Relaxed surfaces of Mg2ZrN2 (P-3m1)

Miller indices refer to the conventional cell with roughly a = 3.2 Å, c = 7.8 Å. A slab's termination, or an adsorbate's site, needn't be the most stable one. Unless it was free, the lattice is the bulk crystal's, which may come from another functional.

A (0001) slab (4 Mg, 4 N and 2 Zr atoms), relaxed in r2SCAN+rVV10:
10
Lattice="3.1897 0 0 -1.5948 2.7623 0 0 0 27.7763" pbc="T T F"
Mg 1.595 0.921 7.497
N 0 1.842 8.714
Zr 0 0 10.014
N 1.595 0.921 11.313
Mg 0 1.842 12.515
Mg 1.595 0.921 15.261
N 0 1.842 16.464
Zr 0 0 17.763
N 1.595 0.921 19.063
Mg 0 1.842 20.279

A (10-12) slab (12 Mg, 12 N and 6 Zr atoms), relaxed in r2SCAN+rVV10:
30
Lattice="3.1897 0 0 0 9.4909 0 0 0 26.2803" pbc="T T F"
Mg 1.595 1.422 7.525
Mg 1.595 4.799 7.515
N 0 6.34 7.548
N 0 9.412 7.528
Zr 1.595 7.911 7.6
N 1.595 7.842 9.709
Mg 0 3.115 9.802
N 1.595 4.671 9.763
Zr 0 6.214 9.768
Mg 0 9.406 9.77
Mg 1.595 1.529 12.048
N 0 3.08 12.025
Zr 1.595 4.655 12.025
N 0 6.253 11.997
Mg 1.595 7.791 11.988
Mg 0 6.197 14.232
N 1.595 1.473 14.284
Zr 0 3.071 14.255
N 1.595 4.646 14.256
Mg 0 9.426 14.292
Zr 1.595 1.512 16.512
N 0 3.055 16.517
Mg 1.595 4.611 16.478
Mg 1.595 7.811 16.51
N 0 9.375 16.571
N 1.595 1.386 18.732
Zr 0 9.305 18.68
Mg 0 2.927 18.766
Mg 0 6.304 18.755
N 1.595 7.805 18.753

A (10-13) slab (12 Mg, 12 N and 6 Zr atoms), relaxed in r2SCAN+rVV10:
30
Lattice="3.1897 0 0 1.5948 11.3238 0 0 0 25.605" pbc="T T F"
Mg 3.19 2.321 7.465
N 1.595 3.801 7.836
Zr 3.19 5.298 8.222
N 1.595 6.794 8.467
Mg 3.19 8.229 8.751
Mg 1.595 0.127 9.331
N 3.19 1.648 9.626
Zr 1.595 3.173 9.972
N 3.19 4.782 10.267
Mg 1.595 6.296 10.644
Mg 1.595 9.465 11.289
N 3.19 10.981 11.543
Zr 3.19 1.187 11.851
N 1.595 2.757 12.147
Mg 3.19 4.258 12.454
Mg 3.19 7.476 13.151
N 1.595 8.978 13.458
Zr 3.19 10.547 13.754
N 3.19 0.753 14.062
Mg 1.595 2.269 14.316
Mg 1.595 5.439 14.961
N 3.19 6.953 15.338
Zr 1.595 8.561 15.633
N 3.19 10.086 15.98
Mg 3.19 0.283 16.274
Mg 3.19 3.506 16.854
N 1.595 4.941 17.138
Zr 3.19 6.437 17.383
N 1.595 7.933 17.769
Mg 3.19 9.414 18.14
